Relaxed structures: P42/mnm SnO2(100) on C2/c GdNbO4(110)

4 cells of SnO2(100) on 2 of GdNbO4(110), with [001] along [1-10]; the film is strained by +3.4% and −1.1% in the plane and −1.2% along its normal. The learned potential PET-MAD placed the film on the substrate, for up to three pairs of terminations. DFT then relaxed up to 6 Å on each side of the interface, with the rest of the substrate held and the rest of the film rigid, and the same atoms of each slab alone.

The interface (16 Gd, 16 Nb, 128 O and 32 Sn atoms), relaxed in r2SCAN+rVV10:
192
Lattice="-2.3486 6.1138 0 -7.8414 -6.1138 0 0 0 51.2" pbc="T T F"
O -6.197 -0.032 6.724
O -1.101 -0.032 6.724
Gd -7.646 -1.77 7.19
Gd -2.551 -1.77 7.19
O -6.821 -3.855 7.301
O -4.074 2.259 7.301
O -6.539 2.837 7.635
O -1.444 2.837 7.635
Nb -7.978 -5.205 7.971
Nb -5.232 0.909 7.971
O -8.979 -0.415 8.3
O -3.884 -0.415 8.3
O -6.532 -1.724 8.976
O -3.785 4.39 8.976
Nb -5.327 -3.182 9.146
Nb -2.581 2.932 9.146
O -6.339 1.056 9.561
O -1.244 1.056 9.561
O -6.493 -4.421 10.017
O -3.746 1.692 10.017
O -9.238 -2.451 10.371
O -4.143 -2.451 10.371
Gd -7.935 -0.452 10.418
Gd -2.84 -0.452 10.418
Gd -8.106 -4.032 11.619
Gd -5.359 2.081 11.619
O -6.803 -2.061 11.654
O -4.057 4.053 11.654
O -9.518 -0.102 12.052
O -4.423 -0.102 12.052
O -6.97 0.532 12.358
O -1.875 0.533 12.358
Nb -5.573 -1.406 12.866
Nb -2.827 4.708 12.866
O -4.38 -2.799 13.127
O -1.633 3.314 13.127
O -6.966 -4.013 13.624
O -4.219 2.101 13.624
Nb -8.121 0.708 13.885
Nb -3.026 0.708 13.885
O -6.724 -1.231 14.393
O -1.629 -1.231 14.393
O -9.271 -0.596 14.699
O -4.176 -0.596 14.699
O -6.927 1.371 15.138
O -1.832 1.371 15.138
Gd -8.32 -2.781 15.151
Gd -5.573 3.333 15.151
O -7.165 -4.375 16.396
Gd -5.772 -0.223 16.384
Gd -0.677 -0.223 16.384
O -4.418 1.738 16.396
O -4.82 -2.408 16.835
O -2.074 3.706 16.835
O -7.368 -1.773 17.141
O -4.621 4.34 17.141
Nb -5.971 -3.712 17.649
Nb -3.225 2.402 17.649
O -7.126 1.009 17.91
O -2.031 1.009 17.91
O -9.712 -0.205 18.407
O -4.617 -0.205 18.407
Nb -8.518 -1.598 18.668
Nb -3.424 -1.598 18.668
O -7.122 -3.537 19.176
O -4.375 2.577 19.176
O -4.574 -2.902 19.482
O -1.828 3.212 19.482
O -7.293 -0.972 19.928
O -2.272 -0.939 19.927
Gd -0.897 1.027 19.922
Gd -5.96 1.009 19.953
Gd -6.135 -2.597 21.145
O -2.117 5.513 21.138
Gd -3.446 3.622 21.176
O -7.751 1.328 21.296
O -2.706 1.416 21.366
O -4.999 -0.487 21.584
O -7.89 -4.005 21.831
Nb -8.639 0.021 22.313
O -5.015 2.17 22.32
Nb -3.589 0.305 22.581
O -7.655 -1.588 22.696
O -2.432 -1.145 22.684
O -2.281 3.622 23.224
O -5.025 -2.76 23.322
Nb -8.702 -3.702 23.483
O -7.378 -5.684 23.756
O -7.14 0.727 23.812
Nb -6.004 2.212 23.929
O -2.041 1.087 24.018
O -4.585 0.524 24.314
Gd -6.19 -1.207 24.363
Gd -3.457 5.08 24.544
O -7.617 -3.153 25.033
O -5.236 3.724 25.149
O -6.357 1.713 26.128
O -2.045 3.825 26.163
O -0.724 0.4 26.322
O -5.34 -1.266 26.403
Sn -8.44 -3.74 26.84
Sn -3.765 -2.469 26.984
Sn -4.959 0.611 27.079
Sn -9.482 -0.687 27.288
O -6.669 -4.931 27.841
O -7.898 -1.963 27.836
O -3.316 -0.487 27.753
O -4.54 2.521 27.843
O -1.793 1.874 28.469
O -5.011 -2.794 28.582
O -6.246 0.274 28.6
O -2.95 4.891 28.672
Sn -6.572 -1.598 29.369
Sn -2.111 -0.007 29.361
Sn -7.759 1.487 29.411
Sn -3.292 3.012 29.401
O -2.444 -1.881 30.246
O -8.118 -0.384 30.229
O -6.899 -3.413 30.281
O -3.59 1.157 30.25
O -5.243 -1.122 30.846
O -0.744 0.426 30.829
O -1.918 3.453 30.849
O -6.413 1.924 30.866
Sn -8.285 -3.867 31.725
Sn -3.777 -2.338 31.725
Sn -9.459 -0.81 31.725
Sn -4.951 0.719 31.725
O -6.846 -5.089 32.65
O -8.021 -2.032 32.65
O -3.513 -0.503 32.65
O -4.687 2.553 32.65
O -5.179 -2.796 33.148
O -6.353 0.261 33.148
O -1.845 1.789 33.148
O -3.02 4.846 33.148
Sn -6.618 -1.574 34.072
Sn -2.11 -0.046 34.072
Sn -7.793 1.483 34.072
Sn -3.285 3.011 34.072
O -6.885 -3.409 34.994
O -8.059 -0.352 34.994
O -3.551 1.176 34.994
O -4.725 4.233 34.994
O -5.217 -1.116 35.496
O -0.71 0.412 35.496
O -6.392 1.941 35.496
O -1.884 3.469 35.496
Sn -8.285 -3.867 36.418
Sn -3.777 -2.338 36.418
Sn -9.459 -0.81 36.418
Sn -4.951 0.719 36.418
O -6.846 -5.089 37.343
O -8.021 -2.032 37.343
O -3.513 -0.503 37.343
O -4.687 2.553 37.343
O -5.179 -2.796 37.841
O -6.353 0.261 37.841
O -1.845 1.789 37.841
O -3.02 4.846 37.841
Sn -6.618 -1.574 38.765
Sn -2.11 -0.046 38.765
Sn -7.793 1.483 38.765
Sn -3.285 3.011 38.765
O -6.891 -3.408 39.673
O -8.065 -0.351 39.673
O -3.558 1.178 39.673
O -4.732 4.235 39.673
O -5.229 -1.117 40.201
O -0.722 0.412 40.201
O -6.404 1.94 40.201
O -1.896 3.469 40.201
Sn -8.28 -3.863 41.105
Sn -3.773 -2.334 41.105
Sn -9.455 -0.806 41.105
Sn -4.947 0.722 41.105
O -6.8 -5.069 41.99
O -7.974 -2.012 41.99
O -3.466 -0.483 41.99
O -4.64 2.574 41.99
O -5.053 -2.759 42.622
O -6.227 0.298 42.622
O -1.72 1.827 42.622
O -2.894 4.883 42.622
Sn -6.682 -1.582 43.486
Sn -2.174 -0.053 43.486
Sn -7.857 1.475 43.486
Sn -3.349 3.004 43.486
O -6.648 -3.313 44.501
O -7.823 -0.256 44.501
O -3.315 1.273 44.501
O -4.489 4.33 44.501

The strained slab of P42/mnm SnO2(100) alone (64 O and 32 Sn atoms), relaxed in r2SCAN+rVV10:
96
Lattice="-2.3486 6.1138 0 -7.8414 -6.1138 0 0 0 32" pbc="T T F"
O -5.01 -1.018 6.754
O -0.503 0.509 6.754
O -6.184 2.039 6.755
O -1.677 3.566 6.754
Sn -8.37 -3.873 7.766
Sn -3.862 -2.344 7.766
Sn -9.544 -0.816 7.766
Sn -5.036 0.713 7.766
O -6.73 -5.057 8.626
O -7.905 -2 8.626
O -3.397 -0.47 8.626
O -4.571 2.586 8.626
O -5.145 -2.78 9.259
O -6.319 0.277 9.259
O -1.812 1.805 9.258
O -2.986 4.862 9.258
Sn -6.629 -1.575 10.144
Sn -2.121 -0.047 10.144
Sn -7.804 1.482 10.144
Sn -3.296 3.01 10.144
O -6.911 -3.414 11.047
O -8.086 -0.358 11.047
O -3.578 1.171 11.047
O -4.753 4.227 11.047
O -5.24 -1.119 11.572
O -0.732 0.41 11.572
O -6.415 1.938 11.572
O -1.907 3.467 11.572
Sn -8.299 -3.87 12.481
Sn -3.791 -2.342 12.481
Sn -9.473 -0.813 12.481
Sn -4.965 0.715 12.481
O -6.86 -5.092 13.405
O -8.034 -2.036 13.405
O -3.526 -0.507 13.405
O -4.701 2.55 13.405
O -5.193 -2.8 13.904
O -6.367 0.257 13.904
O -1.859 1.786 13.904
O -3.033 4.843 13.904
Sn -6.632 -1.578 14.827
Sn -2.124 -0.049 14.827
Sn -7.806 1.479 14.827
Sn -3.299 3.008 14.827
O -6.898 -3.413 15.75
O -8.073 -0.356 15.75
O -3.565 1.173 15.75
O -4.739 4.23 15.75
O -5.231 -1.12 16.251
O -0.723 0.408 16.251
O -6.405 1.937 16.251
O -1.898 3.465 16.251
Sn -8.299 -3.87 17.174
Sn -3.791 -2.342 17.174
Sn -9.473 -0.813 17.174
Sn -4.965 0.715 17.174
O -6.86 -5.092 18.098
O -8.034 -2.036 18.098
O -3.526 -0.507 18.098
O -4.701 2.55 18.098
O -5.193 -2.8 18.597
O -6.367 0.257 18.597
O -1.859 1.786 18.597
O -3.033 4.843 18.597
Sn -6.632 -1.578 19.52
Sn -2.124 -0.049 19.52
Sn -7.806 1.479 19.52
Sn -3.299 3.008 19.52
O -6.905 -3.411 20.428
O -8.079 -0.354 20.428
O -3.571 1.174 20.428
O -4.746 4.231 20.428
O -5.243 -1.12 20.956
O -0.735 0.408 20.956
O -6.418 1.937 20.956
O -1.91 3.465 20.956
Sn -8.294 -3.866 21.861
Sn -3.786 -2.338 21.861
Sn -9.469 -0.81 21.861
Sn -4.961 0.719 21.861
O -6.813 -5.072 22.745
O -7.988 -2.015 22.745
O -3.48 -0.487 22.745
O -4.654 2.57 22.745
O -5.067 -2.763 23.377
O -6.241 0.294 23.377
O -1.733 1.823 23.377
O -2.908 4.88 23.377
Sn -6.696 -1.585 24.241
Sn -2.188 -0.057 24.241
Sn -7.87 1.472 24.241
Sn -3.362 3 24.241
O -6.662 -3.316 25.257
O -7.836 -0.259 25.257
O -3.329 1.269 25.257
O -4.503 4.326 25.257
